Relaxed crystal structures

Hf2C (R-3m), relaxed in r2SCAN:
{"group": "R-3m", "cell": {"a": 3.287, "c": 15.724}, "sites": [["Hf", "6c", 0, 0, 0.2546], ["C", "3a", 0, 0, 0]]}

Hf3HgC (Cmcm), relaxed in r2SCAN:
{"group": "Cmcm", "cell": {"a": 3.364, "b": 11.743, "c": 9.086}, "sites": [["Hf", "4c", 0, 0.0376, 0.25], ["Hf", "8f", 0, 0.3748, 0.0421], ["Hg", "4c", 0, 0.7466, 0.25], ["C", "4a", 0, 0, 0]]}
